Relaxed surfaces of Sc3Os3Ge2Si (P-62m)

Miller indices refer to the conventional cell with roughly a = 6.9 Å, c = 3.4 Å. A slab's termination, or an adsorbate's site, needn't be the most stable one. Unless it was free, the lattice is the bulk crystal's, which may come from another functional.

A (10-10) slab (6 Ge, 9 Os, 9 Sc and 3 Si atoms), relaxed in r2SCAN:
27
Lattice="3.3614 0 0 0 6.9634 0 0 0 31.7671" pbc="T T F"
Sc 1.681 1.303 7.559
Ge 0 3.59 7.605
Os 0 6.059 8.439
Sc 1.681 4.158 9.791
Os 0 1.741 9.854
Si 1.681 6.933 9.877
Os 0 6.095 11.396
Ge 0 3.494 11.845
Sc 1.681 1.398 12.241
Sc 1.681 4.876 13.477
Ge 0 0.009 13.874
Os 0 2.622 14.378
Sc 1.681 0.723 15.884
Si 1.681 3.493 15.884
Os 0 5.232 15.884
Os 0 2.622 17.389
Ge 0 0.009 17.893
Sc 1.681 4.876 18.29
Sc 1.681 1.398 19.526
Ge 0 3.494 19.922
Os 0 6.095 20.371
Os 0 1.741 21.913
Si 1.681 6.933 21.89
Sc 1.681 4.158 21.976
Os 0 6.059 23.329
Sc 1.681 1.303 24.208
Ge 0 3.59 24.162

A (11-21) slab (10 Ge, 15 Os, 15 Sc and 5 Si atoms), relaxed in r2SCAN with the first 13 atoms held:
45
Lattice="7.7323 0 0 -1.6743 7.5488 0 0 0 25.7859" pbc="T T F"
Si 2.192 2.731 11.077
Os 3.704 4.616 11.081
Ge 6.058 1.125 12.287
Ge -0.213 6.158 12.287
Sc 6.152 3.827 12.532
Sc 2.404 6.835 12.532
Os 3.704 2.214 12.889
Os 1.359 4.096 12.889
Sc 0.942 1.174 13.005
Si 3.653 4.552 13.496
Os 5.165 6.436 13.499
Ge 2.923 0.43 14.705
Ge -0.213 2.946 14.705
Ge 4.552 2.491 7.486
Ge 1.447 4.983 7.486
Sc 3.199 0.152 7.707
Sc -0.544 3.156 7.707
Sc 4.212 5.248 7.908
Os 6.127 0.559 8.289
Os -0.781 6.103 8.289
Si 0.738 0.92 8.481
Os 2.233 2.782 8.653
Ge 5.983 4.311 9.829
Ge 2.914 6.775 9.829
Sc 4.668 1.938 10.149
Sc 0.882 4.977 10.149
Os 2.247 0.381 10.463
Os -0.115 2.276 10.463
Sc 5.564 6.934 10.561
Sc 5.52 1.155 15.004
Sc -0.068 5.639 15.004
Os 5.18 4.045 15.355
Os 2.827 5.933 15.355
Sc 2.436 3.036 15.507
Si 5.152 6.42 15.831
Os 0.632 0.788 15.869
Sc 2.995 0.005 17.397
Sc -0.643 2.925 17.397
Os 6.005 0.286 17.515
Ge 4.428 2.321 17.479
Ge 1.307 4.826 17.479
Os -1.021 5.924 17.515
Sc 4.033 5.025 17.832
Os 1.959 2.442 18.066
Si 0.487 0.606 18.395

A (10-11) slab (16 Ge, 24 Os, 24 Sc and 8 Si atoms), relaxed in r2SCAN with the first 26 atoms held:
72
Lattice="7.7323 0 0 1.4613 12.4351 0 0 0 26.6443" pbc="T T F"
Os 3.815 4.852 11.416
Os 8.412 11.069 11.416
Ge 4.597 2.318 11.663
Ge 1.461 8.536 11.663
Si 0.731 0.368 12.152
Sc 6.577 4.108 12.152
Si 5.327 6.586 12.152
Sc 3.441 10.326 12.152
Ge 1.461 4.636 12.642
Ge 6.058 10.854 12.642
Os 3.024 0.553 12.888
Os 7.621 6.771 12.888
Sc 5.964 0.662 13.322
Sc 2.828 6.88 13.322
Os 0.68 2.287 13.62
Os 5.277 8.504 13.62
Sc 3.441 3.289 13.918
Sc 8.038 9.507 13.918
Os 5.277 5.588 14.352
Os 2.141 11.806 14.352
Ge 6.058 3.055 14.599
Ge 2.923 9.273 14.599
Si 2.192 1.105 15.088
Sc 8.038 4.845 15.088
Si 6.789 7.323 15.088
Sc 4.903 11.063 15.088
Sc 4.843 11.482 7.365
Os 5.276 0.684 8.078
Sc 0.223 1.688 8.111
Os 2.206 6.833 8.118
Sc 4.86 7.956 8.088
Ge 2.976 1.665 8.326
Ge 7.585 7.75 8.421
Os 6.813 10.214 8.611
Os 2.314 4.11 8.689
Sc 1.919 9.422 9.121
Si 8.481 11.869 9.107
Sc 5.052 3.25 9.184
Si 3.979 5.722 9.184
Ge 7.627 4.044 9.329
Ge 4.481 10.114 9.646
Os 2.971 12.252 9.892
Os 6.161 6.06 9.969
Sc 1.325 6.16 10.384
Sc 5.927 12.367 10.371
Os 6.926 1.521 10.647
Os 3.771 7.753 10.681
Sc 1.911 2.548 10.875
Sc 6.544 8.77 10.92
Ge 2.95 5.366 15.566
Ge 7.523 11.573 15.561
Os 4.514 1.288 15.791
Os 1.406 7.491 15.809
Sc 7.406 1.422 16.238
Sc 4.326 7.69 16.276
Os 2.143 3.05 16.505
Os 6.813 9.245 16.616
Sc 4.922 4.043 16.928
Sc 1.794 10.285 16.936
Os 2.147 0.149 17.27
Os 6.822 6.348 17.314
Ge 7.601 3.785 17.651
Ge 4.374 10.191 17.853
Si 3.579 1.912 18.044
Sc 1.901 5.571 18.022
Sc 6.426 11.992 17.999
Si 8.419 8.029 18.06
Os 5.987 1.922 18.411
Os 2.999 8.183 18.445
Ge 4.507 6.176 18.591
Ge 0.301 0.644 18.77
Sc 5.928 8.36 19.015

A (20-21) slab (20 Ge, 30 Os, 30 Sc and 10 Si atoms), relaxed in r2SCAN with the first 28 atoms held:
90
Lattice="9.6791 0 0 4.6694 12.9946 0 0 0 26.1226" pbc="T T F"
Ge 9.509 3.666 11.191
Ge 7.004 10.163 11.191
Sc 6.835 4.122 11.273
Sc 4.33 10.619 11.273
Os 4.045 3.42 11.939
Os 11.219 9.917 11.939
Sc 1.506 2.067 12.606
Sc 8.68 8.565 12.606
Ge 7.004 6.432 12.687
Ge 14.178 12.929 12.687
Os 4.045 0.629 13.058
Si 5.837 2.25 13.061
Os 8.253 2.252 13.065
Sc 4.33 6.158 13.061
Os 11.219 7.127 13.058
Si 3.332 8.747 13.061
Os 5.748 8.749 13.065
Sc 11.504 12.656 13.061
Ge 2.165 4.566 13.435
Ge 9.339 11.063 13.435
Sc 9.17 5.022 13.517
Sc 6.665 11.519 13.517
Os 6.38 4.32 14.184
Os 13.554 10.817 14.184
Ge 2.165 0.834 14.932
Sc 3.84 2.968 14.85
Ge 9.339 7.332 14.932
Sc 11.015 9.465 14.85
Os 8.744 1.117 7.73
Sc 6.347 0.219 8.095
Ge 2.341 4.664 8.15
Sc 4.094 6.729 8.151
Ge 9.39 11.05 8.171
Si 1.287 0.579 8.436
Si 8.369 6.99 8.526
Ge 7.053 2.839 8.605
Sc 9.325 4.402 8.59
Sc 6.7 10.886 8.587
Os 3.604 0.277 8.76
Os 10.782 6.798 8.753
Ge 4.527 9.361 8.781
Os 13.774 11.94 8.779
Os 6.675 5.333 8.87
Sc 4.375 3.094 8.978
Sc 11.548 9.616 8.954
Os 1.72 2.536 9.728
Os 8.879 9.001 9.727
Sc 8.777 1.222 10.311
Sc 6.338 7.701 10.25
Ge 4.645 5.475 10.412
Ge 11.812 11.973 10.423
Os 5.881 1.329 10.776
Sc 1.958 5.3 10.827
Os 3.402 7.829 10.778
Sc 9.118 11.78 10.841
Os 6.295 12.699 10.821
Si 3.458 1.343 10.863
Os 8.852 6.212 10.867
Si 10.655 7.859 10.853
Sc 9.182 0.621 15.293
Os 6.421 1.534 15.347
Si 8.195 3.178 15.263
Os 10.636 3.176 15.258
Sc 6.677 7.108 15.287
Os 3.897 8.023 15.347
Si 5.689 9.671 15.268
Os 8.148 9.673 15.302
Ge 4.559 5.446 15.71
Ge 11.736 11.94 15.706
Sc 9.009 12.499 15.805
Sc 11.498 5.971 15.867
Os 8.734 5.21 16.401
Os 6.198 11.727 16.398
Sc 6.363 3.864 17.141
Sc 3.818 10.365 17.173
Os 3.166 3.986 17.255
Ge 11.68 8.393 17.344
Os 10.283 10.588 17.344
Os 8.851 2.33 17.374
Os 6.244 8.755 17.364
Sc 1.849 1.552 17.524
Ge 4.564 1.873 17.506
Sc 9.038 8.012 17.539
Si 10.484 4.109 17.609
Si 7.804 10.507 17.675
Sc 6.809 0.395 18.023
Ge 6.851 6.377 17.961
Sc 4.156 6.78 17.972
Ge 14.108 12.881 17.968
Os 9.077 12.432 18.367

A (30-31) slab (12 Ge, 18 Os, 18 Sc and 6 Si atoms), relaxed in r2SCAN with the first 21 atoms held:
54
Lattice="6.9634 0 0 3.4817 11.7497 0 0 0 25.2512" pbc="T T F"
Os 5.228 2.885 10.9
Ge 3.482 6.801 10.9
Ge 6.963 10.718 10.9
Os 7.831 6.541 11.336
Sc 5.576 8.446 11.426
Sc 2.775 4.327 11.763
Si 6.963 4.327 11.763
Sc 5.576 0.209 12.1
Os 0.868 2.113 12.19
Ge 3.482 1.853 12.626
Os 5.228 5.77 12.626
Ge 3.482 9.686 12.626
Os 7.831 9.426 13.061
Sc 5.576 11.33 13.151
Sc 2.775 7.212 13.488
Si 6.963 7.212 13.488
Sc 5.576 3.094 13.825
Os 7.831 4.998 13.916
Ge 6.963 0.821 14.351
Ge 3.482 4.738 14.351
Os 5.228 8.655 14.351
Ge 3.426 1.304 7.528
Sc 5.822 2.601 7.985
Os 1.052 0.768 8.1
Si 3.414 10.396 8.235
Sc 6.236 10.39 8.318
Sc 1.991 6.098 8.717
Ge 3.448 3.788 8.938
Ge 6.801 7.771 9.036
Os 4.341 8.337 9.002
Os 5.238 0.096 9.214
Os 7.847 3.677 9.64
Sc 5.591 5.433 9.685
Sc 2.729 1.432 10.143
Si 6.974 1.453 10.096
Sc 9.031 9.088 10.251
Os 4.35 10.947 10.521
Os 4.348 0.612 14.769
Sc 2.045 2.457 14.919
Sc 9.694 10.12 15.108
Si 6.967 10.097 15.152
Sc 5.592 6.07 15.58
Os 7.843 7.883 15.605
Os 5.215 11.432 16.048
Ge 3.47 7.771 16.278
Os 4.293 3.226 16.354
Ge 6.82 3.74 16.365
Sc 1.973 5.506 16.591
Sc 6.235 1.133 16.954
Si 3.429 1.003 17.118
Os 8.043 10.696 17.154
Sc 5.843 8.907 17.278
Os 2.102 2.985 17.404
Ge 3.444 10.195 17.739
